Relaxed structures from a DFT study of S on As's site at the As core of the Lomer edge dislocation in GaAs (F-43m)

They can include metastable forms and reference structures, such as a clean host or a free molecule. Learned potentials proposed many of the starting structures, and made any amorphous part.

The defect in the dipole's cell (As279Ga280S, charge +1, net moment 0.2 μB), relaxed in r2SCAN:
560
Lattice="19.9079 -20.1493 -2.0116 19.9108 20.1493 1.9971 0 0 16.0337" pbc="T T T"
Ga 19.978 -17.999 -0.013
As 22.065 -16.56 -0.011
As 18.105 -16.501 -0.013
Ga 24.441 -12.28 -0.011
Ga 20.449 -12.248 -0.011
Ga 16.552 -12.142 -0.01
Ga 12.632 -11.986 -0.005
As 26.516 -10.877 -0.011
As 18.537 -10.755 -0.009
As 22.459 -10.811 -0.011
As 10.616 -10.68 -0.004
As 14.639 -10.684 -0.008
Ga 8.627 -6.679 -0.003
Ga 12.599 -6.68 -0.008
Ga 16.501 -6.57 -0.009
Ga 20.369 -6.481 -0.011
Ga 24.375 -6.472 -0.013
Ga 28.47 -6.363 -0.007
Ga 32.581 -6.358 -0.006
As 10.616 -5.368 -0.004
As 6.723 -5.23 -0.003
As 14.506 -5.229 -0.007
As 18.355 -5.041 -0.009
As 22.314 -5.03 -0.011
As 26.347 -4.976 -0.014
As 34.691 -4.95 0
As 30.527 -4.828 0.001
Ga 9.394 -1.244 -0.005
Ga 11.827 -1.246 -0.003
Ga 5.555 -0.825 -0.002
Ga 15.671 -0.825 -0.006
Ga 1.55 -0.744 -0.001
Ga 19.685 -0.744 -0.007
Ga 23.72 -0.698 -0.006
Ga 37.338 -0.694 -0.012
Ga 27.807 -0.622 -0.003
Ga 33.25 -0.618 -0.009
As 19.613 -19.396 1.996
Ga 18.309 -15.09 1.995
Ga 22.273 -15.138 1.995
As 20.342 -13.669 1.995
As 24.358 -13.733 1.994
As 16.489 -13.515 1.996
Ga 18.536 -9.364 1.995
Ga 22.459 -9.368 1.994
Ga 26.504 -9.387 1.994
Ga 30.526 -9.391 1.994
Ga 10.615 -9.337 1.999
Ga 14.63 -9.338 1.996
As 8.607 -8.021 2.002
As 12.626 -8.021 1.997
As 16.58 -7.938 1.996
As 20.473 -7.902 1.995
As 24.464 -7.928 1.993
As 28.512 -7.865 1.994
Ga 10.608 -4.036 1.999
Ga 6.839 -3.869 2.002
Ga 14.384 -3.869 1.997
Ga 18.154 -3.631 1.995
Ga 22.119 -3.602 1.993
Ga 26.202 -3.527 1.989
Ga 34.83 -3.486 2.006
Ga 30.512 -3.325 2.01
As 8.786 -2.519 1.998
As 12.437 -2.521 2.003
As 5.121 -2.216 2.003
As 16.106 -2.215 1.999
As 20.037 -2.148 1.998
As 24.038 -2.118 1.997
As 37.015 -2.112 1.993
As 28.183 -2.021 2.003
As 32.847 -1.953 2.032
Ga 8.192 1.909 2
Ga 13.035 1.908 2
Ga 4.072 2.1 2.001
Ga 17.161 2.098 1.997
Ga 21.169 2.15 1.994
Ga 25.103 2.213 1.996
Ga 35.969 2.218 1.978
Ga 28.742 2.647 2.021
Ga 32.299 2.668 2.029
As 10.616 3.11 2
As 6.253 3.47 2
As 14.979 3.465 2.001
As 19.079 3.587 1.999
As 23.046 3.644 1.996
As 26.744 3.944 1.985
As 34.31 3.932 1.996
As 30.516 4.215 2.035
Ga 8.605 7.726 2.001
Ga 12.631 7.727 2.001
Ga 16.7 7.869 2
Ga 20.691 7.901 1.998
Ga 24.589 8.007 1.995
Ga 28.51 8.162 1.994
As 10.618 9.253 2.001
As 14.626 9.274 2.001
As 18.68 9.339 2
As 22.603 9.395 1.997
As 26.504 9.465 1.995
Ga 24.639 13.578 1.996
Ga 16.758 13.694 2.004
Ga 20.771 13.67 1.997
As 18.827 15.122 1.996
As 22.785 15.107 1.996
Ga 19.978 -17.998 4.005
As 22.065 -16.56 4
As 18.105 -16.501 4.003
Ga 24.44 -12.28 3.999
Ga 20.449 -12.248 4
Ga 16.553 -12.142 4.002
Ga 12.632 -11.986 4.001
As 26.516 -10.877 3.998
As 18.537 -10.755 4.001
As 22.459 -10.811 3.999
As 10.616 -10.68 4.003
As 14.639 -10.684 4
Ga 8.627 -6.679 4.006
Ga 12.599 -6.68 4.001
Ga 16.501 -6.57 4.001
Ga 20.369 -6.48 4
Ga 24.374 -6.471 3.998
Ga 28.464 -6.367 3.998
Ga 32.583 -6.362 3.997
As 10.616 -5.367 4.005
As 6.723 -5.229 4.007
As 14.506 -5.229 4.003
As 18.355 -5.041 4.001
As 22.313 -5.029 4
As 26.346 -4.975 3.998
As 34.696 -4.959 3.996
As 30.523 -4.838 3.997
Ga 9.396 -1.246 4.004
Ga 11.826 -1.249 4.006
Ga 5.567 -0.826 4.007
Ga 15.66 -0.826 4.003
Ga 1.581 -0.745 4.008
Ga 19.655 -0.747 4.001
Ga 23.647 -0.706 4
Ga 37.423 -0.709 3.994
Ga 27.683 -0.632 3.998
Ga 33.41 -0.502 3.996
As 7.758 0.528 4.005
As 13.471 0.525 4.006
As 3.702 0.698 4.007
As 17.531 0.695 4.003
As 21.534 0.751 4.002
As 25.515 0.816 4.001
As 35.581 0.833 3.994
As 29.066 1.307 3.998
S 32.02 1.378 3.996
Ga 10.617 4.639 4.005
Ga 6.413 4.913 4.005
Ga 14.82 4.911 4.005
Ga 18.869 5.01 4.004
Ga 22.836 5.058 4.002
Ga 26.666 5.301 3.999
Ga 34.387 5.311 3.995
Ga 30.522 5.569 3.997
As 8.587 6.22 4.005
As 12.648 6.22 4.005
As 16.784 6.414 4.005
As 20.801 6.479 4.004
As 24.656 6.633 4.001
As 28.512 6.828 3.998
As 32.535 6.827 3.995
Ga 14.638 10.765 4.005
Ga 18.68 10.785 4.004
Ga 22.604 10.787 4.002
Ga 26.512 10.81 4
As 16.674 12.228 4.005
As 20.667 12.249 4.002
As 24.562 12.211 4.001
As 12.629 12.288 4.006
Ga 19.023 16.549 3.999
Ga 22.984 16.518 4
As 21.104 18.002 4.001
As 19.567 -19.4 6.005
Ga 18.308 -15.09 6.009
Ga 22.271 -15.138 6.005
As 20.34 -13.669 6.005
As 24.356 -13.733 6.003
As 16.483 -13.522 6.004
Ga 18.535 -9.364 6.006
Ga 22.459 -9.368 6.004
Ga 26.503 -9.387 6.003
Ga 30.526 -9.391 6.001
Ga 10.615 -9.338 6.007
Ga 14.629 -9.339 6.005
As 8.608 -8.021 6.011
As 12.625 -8.022 6.006
As 16.579 -7.938 6.006
As 20.472 -7.902 6.005
As 24.463 -7.928 6.004
As 28.512 -7.865 6.002
Ga 10.608 -4.037 6.009
Ga 6.839 -3.87 6.013
Ga 14.384 -3.87 6.007
Ga 18.154 -3.631 6.006
Ga 22.119 -3.601 6.007
Ga 26.202 -3.527 6.007
Ga 34.831 -3.485 5.987
Ga 30.512 -3.325 5.984
As 8.786 -2.519 6.008
As 12.437 -2.521 6.012
As 5.121 -2.216 6.011
As 16.106 -2.216 6.007
As 20.037 -2.149 6.005
As 24.038 -2.118 6.002
As 37.015 -2.111 5.996
As 28.183 -2.021 5.994
As 32.847 -1.953 5.96
Ga 8.191 1.909 6.01
Ga 13.035 1.908 6.011
Ga 4.071 2.1 6.013
Ga 17.162 2.098 6.009
Ga 21.17 2.15 6.009
Ga 25.103 2.213 6.005
Ga 35.969 2.218 6.009
Ga 28.742 2.648 5.974
Ga 32.299 2.668 5.964
As 10.616 3.11 6.01
As 6.253 3.47 6.01
As 14.979 3.465 6.011
As 19.08 3.587 6.01
As 23.046 3.644 6.009
As 26.745 3.944 6.012
As 34.31 3.932 5.994
As 30.516 4.215 5.959
Ga 8.604 7.726 6.01
Ga 12.631 7.726 6.01
Ga 16.701 7.869 6.01
Ga 20.691 7.901 6.009
Ga 24.589 8.007 6.006
Ga 28.51 8.162 6.002
As 10.617 9.253 6.009
As 14.626 9.273 6.009
As 18.68 9.339 6.009
As 22.604 9.395 6.007
As 26.505 9.465 6.005
Ga 24.64 13.578 6.006
Ga 16.763 13.69 6.008
Ga 20.772 13.671 6.007
As 18.827 15.124 6.007
As 22.786 15.108 6.006
Ga 19.959 -18.001 8.01
As 22.052 -16.563 8.008
As 18.081 -16.51 8.009
Ga 24.439 -12.28 8.007
Ga 20.448 -12.249 8.01
Ga 16.548 -12.147 8.009
Ga 12.628 -11.996 8.003
As 26.516 -10.877 8.007
As 18.534 -10.758 8.009
As 22.458 -10.811 8.008
As 10.617 -10.683 8.01
As 14.634 -10.69 8.006
Ga 8.628 -6.68 8.015
Ga 12.598 -6.681 8.011
Ga 16.5 -6.572 8.011
Ga 20.368 -6.481 8.01
Ga 24.375 -6.471 8.01
Ga 28.47 -6.363 8.002
Ga 32.581 -6.358 8
As 10.616 -5.368 8.014
As 6.724 -5.23 8.016
As 14.505 -5.23 8.012
As 18.354 -5.042 8.011
As 22.314 -5.03 8.01
As 26.347 -4.976 8.01
As 34.691 -4.95 7.993
As 30.527 -4.827 7.993
Ga 9.394 -1.243 8.013
Ga 11.827 -1.246 8.015
Ga 5.555 -0.825 8.015
Ga 15.671 -0.825 8.011
Ga 1.549 -0.743 8.016
Ga 19.685 -0.743 8.01
Ga 23.72 -0.698 8.006
Ga 37.338 -0.694 8.001
Ga 27.807 -0.622 8
Ga 33.25 -0.618 8.001
As 7.751 0.527 8.013
As 13.478 0.524 8.015
As 3.684 0.696 8.015
As 17.548 0.694 8.012
As 21.577 0.747 8.01
As 25.612 0.822 8.006
As 35.445 0.825 8.002
As 29.275 1.341 7.992
As 31.766 1.333 7.968
Ga 10.617 4.639 8.015
Ga 6.412 4.913 8.015
Ga 14.82 4.911 8.015
Ga 18.871 5.01 8.014
Ga 22.838 5.057 8.013
Ga 26.666 5.309 8.012
Ga 34.38 5.301 8.004
Ga 30.534 5.53 7.969
As 8.586 6.22 8.014
As 12.648 6.22 8.014
As 16.784 6.414 8.015
As 20.802 6.479 8.014
As 24.655 6.636 8.013
As 28.529 6.812 7.995
As 32.53 6.817 7.993
Ga 14.638 10.766 8.013
Ga 18.68 10.785 8.013
Ga 22.605 10.786 8.012
Ga 26.512 10.81 8.01
As 16.675 12.228 8.012
As 20.668 12.248 8.012
As 24.562 12.21 8.011
As 12.629 12.288 8.012
Ga 19.023 16.55 8.014
Ga 22.985 16.518 8.012
As 21.104 18.002 8.008
As 19.561 -19.402 10.013
Ga 18.299 -15.096 10.012
Ga 22.266 -15.139 10.012
As 20.334 -13.673 10.011
As 24.354 -13.735 10.011
As 16.476 -13.525 10.013
Ga 18.534 -9.365 10.013
Ga 22.459 -9.368 10.012
Ga 26.506 -9.385 10.01
Ga 30.527 -9.389 10.009
Ga 10.616 -9.343 10.016
Ga 14.625 -9.347 10.013
As 8.61 -8.024 10.019
As 12.625 -8.025 10.015
As 16.576 -7.943 10.014
As 20.471 -7.903 10.013
As 24.464 -7.928 10.013
As 28.514 -7.862 10.008
Ga 10.608 -4.036 10.017
Ga 6.838 -3.868 10.02
Ga 14.385 -3.868 10.014
Ga 18.16 -3.629 10.013
Ga 22.129 -3.596 10.012
Ga 26.218 -3.517 10.011
Ga 34.832 -3.51 10.007
Ga 30.522 -3.349 10.007
As 8.786 -2.518 10.016
As 12.437 -2.52 10.02
As 5.118 -2.216 10.019
As 16.109 -2.216 10.016
As 20.045 -2.148 10.014
As 24.054 -2.115 10.011
As 36.997 -2.112 10.006
As 28.217 -2.018 10.008
As 32.83 -2.014 10.007
Ga 8.187 1.909 10.018
Ga 13.039 1.907 10.018
Ga 4.061 2.099 10.02
Ga 17.17 2.097 10.016
Ga 21.185 2.147 10.014
Ga 25.124 2.205 10.012
Ga 35.933 2.207 10.008
Ga 28.794 2.672 10.003
Ga 32.258 2.676 9.988
As 10.616 3.109 10.018
As 6.247 3.468 10.018
As 14.984 3.464 10.019
As 19.09 3.584 10.017
As 23.063 3.639 10.015
As 26.77 3.928 10.01
As 34.283 3.926 10.005
As 30.525 4.271 10.001
Ga 8.604 7.726 10.018
Ga 12.631 7.727 10.018
Ga 16.701 7.869 10.018
Ga 20.693 7.901 10.018
Ga 24.59 8.008 10.017
Ga 28.519 8.15 10.001
As 10.618 9.253 10.018
As 14.626 9.274 10.017
As 18.681 9.339 10.018
As 22.605 9.395 10.017
As 26.512 9.457 10.009
Ga 24.641 13.576 10.017
Ga 16.758 13.695 10.012
Ga 20.771 13.67 10.017
As 18.827 15.123 10.017
As 22.787 15.106 10.016
Ga 19.959 -18.001 12.016
As 22.052 -16.563 12.015
As 18.082 -16.51 12.016
Ga 24.441 -12.279 12.014
Ga 20.447 -12.25 12.014
Ga 16.548 -12.148 12.017
Ga 12.627 -11.996 12.026
As 26.517 -10.876 12.014
As 18.533 -10.759 12.016
As 22.458 -10.813 12.014
As 10.617 -10.683 12.023
As 14.634 -10.691 12.021
Ga 8.628 -6.68 12.022
Ga 12.599 -6.681 12.017
Ga 16.501 -6.57 12.016
Ga 20.371 -6.479 12.016
Ga 24.379 -6.467 12.015
Ga 28.47 -6.368 12.014
Ga 32.582 -6.366 12.014
As 10.616 -5.368 12.021
As 6.724 -5.23 12.023
As 14.506 -5.229 12.019
As 18.356 -5.041 12.017
As 22.317 -5.027 12.016
As 26.354 -4.97 12.015
As 34.694 -4.965 12.013
As 30.525 -4.842 12.014
Ga 9.394 -1.243 12.021
Ga 11.827 -1.245 12.023
Ga 5.552 -0.825 12.023
Ga 15.674 -0.824 12.019
Ga 1.544 -0.743 12.024
Ga 19.689 -0.743 12.018
Ga 23.726 -0.698 12.017
Ga 37.329 -0.695 12.011
Ga 27.816 -0.62 12.015
Ga 33.235 -0.615 12.013
As 7.749 0.526 12.021
As 13.479 0.523 12.023
As 3.68 0.695 12.024
As 17.551 0.693 12.02
As 21.582 0.746 12.018
As 25.619 0.819 12.017
As 35.436 0.821 12.011
As 29.283 1.343 12.014
As 31.771 1.347 12.013
Ga 10.617 4.639 12.022
Ga 6.41 4.913 12.022
Ga 14.822 4.911 12.022
Ga 18.875 5.008 12.021
Ga 22.844 5.053 12.019
Ga 26.679 5.297 12.015
Ga 34.372 5.297 12.012
Ga 30.528 5.565 12.013
As 8.585 6.22 12.022
As 12.649 6.22 12.022
As 16.787 6.413 12.023
As 20.807 6.476 12.021
As 24.665 6.627 12.017
As 28.519 6.827 12.015
As 32.535 6.829 12.012
Ga 14.637 10.768 12.02
Ga 18.678 10.788 12.02
Ga 22.604 10.788 12.02
Ga 26.519 10.801 12.017
As 16.673 12.232 12.017
As 20.667 12.249 12.021
As 24.568 12.204 12.019
As 12.629 12.291 12.018
Ga 22.98 16.52 12.018
Ga 19.014 16.556 12.019
As 21.097 18.002 12.017
As 19.568 -19.401 14.021
Ga 18.307 -15.091 14.016
Ga 22.271 -15.138 14.018
As 20.34 -13.669 14.018
As 24.357 -13.733 14.018
As 16.483 -13.522 14.022
Ga 18.535 -9.364 14.019
Ga 22.459 -9.368 14.018
Ga 26.506 -9.386 14.019
Ga 30.527 -9.389 14.02
Ga 10.615 -9.338 14.025
Ga 14.629 -9.34 14.021
As 8.608 -8.021 14.027
As 12.625 -8.022 14.023
As 16.579 -7.939 14.021
As 20.473 -7.903 14.019
As 24.464 -7.929 14.017
As 28.514 -7.862 14.021
Ga 10.608 -4.036 14.025
Ga 6.838 -3.868 14.028
Ga 14.385 -3.868 14.022
Ga 18.159 -3.629 14.021
Ga 22.129 -3.597 14.02
Ga 26.218 -3.517 14.019
Ga 34.832 -3.51 14.019
Ga 30.522 -3.35 14.021
As 8.786 -2.519 14.024
As 12.437 -2.52 14.028
As 5.118 -2.217 14.027
As 16.109 -2.216 14.024
As 20.045 -2.148 14.022
As 24.054 -2.115 14.022
As 36.997 -2.112 14.017
As 28.217 -2.018 14.022
As 32.83 -2.014 14.019
Ga 8.187 1.909 14.026
Ga 13.039 1.908 14.026
Ga 4.061 2.099 14.027
Ga 17.17 2.097 14.024
Ga 21.185 2.146 14.022
Ga 25.124 2.205 14.023
Ga 35.933 2.207 14.013
Ga 28.794 2.672 14.026
Ga 32.258 2.676 14.038
As 10.616 3.109 14.026
As 6.247 3.468 14.025
As 14.984 3.464 14.027
As 19.09 3.584 14.025
As 23.063 3.638 14.024
As 26.77 3.928 14.021
As 34.283 3.926 14.019
As 30.525 4.271 14.025
Ga 8.605 7.727 14.025
Ga 12.631 7.728 14.025
Ga 16.7 7.871 14.025
Ga 20.691 7.902 14.023
Ga 24.59 8.007 14.018
Ga 28.519 8.149 14.028
As 10.618 9.255 14.026
As 14.626 9.276 14.025
As 18.679 9.342 14.025
As 22.605 9.394 14.021
As 26.512 9.457 14.025
Ga 24.64 13.577 14.02
Ga 16.762 13.688 14.025
Ga 20.769 13.673 14.024
As 18.824 15.126 14.023
As 22.786 15.107 14.021
As 7.75 0.527 16.03
As 13.477 0.523 16.031
As 3.684 0.696 16.032
As 17.548 0.694 16.028
As 21.577 0.747 16.027
As 25.612 0.821 16.029
As 35.445 0.825 16.02
As 29.275 1.34 16.036
Ga 10.617 4.639 16.029
Ga 6.412 4.913 16.029
Ga 14.82 4.911 16.03
Ga 18.87 5.01 16.027
Ga 22.837 5.057 16.025
Ga 26.666 5.309 16.019
Ga 34.38 5.3 16.02
As 8.587 6.22 16.029
As 12.648 6.22 16.029
As 16.784 6.414 16.029
As 20.801 6.479 16.027
As 24.655 6.635 16.022
As 28.529 6.812 16.035
As 32.53 6.817 16.031
Ga 14.637 10.767 16.031
Ga 18.678 10.787 16.03
Ga 22.605 10.786 16.026
Ga 26.512 10.81 16.024
As 16.673 12.232 16.032
As 20.667 12.248 16.026
As 24.562 12.21 16.025
As 12.629 12.29 16.033
Ga 22.98 16.519 16.026
Ga 19.014 16.556 16.027
As 21.097 18.001 16.026
As 31.766 1.333 16.058
Ga 30.533 5.53 16.058
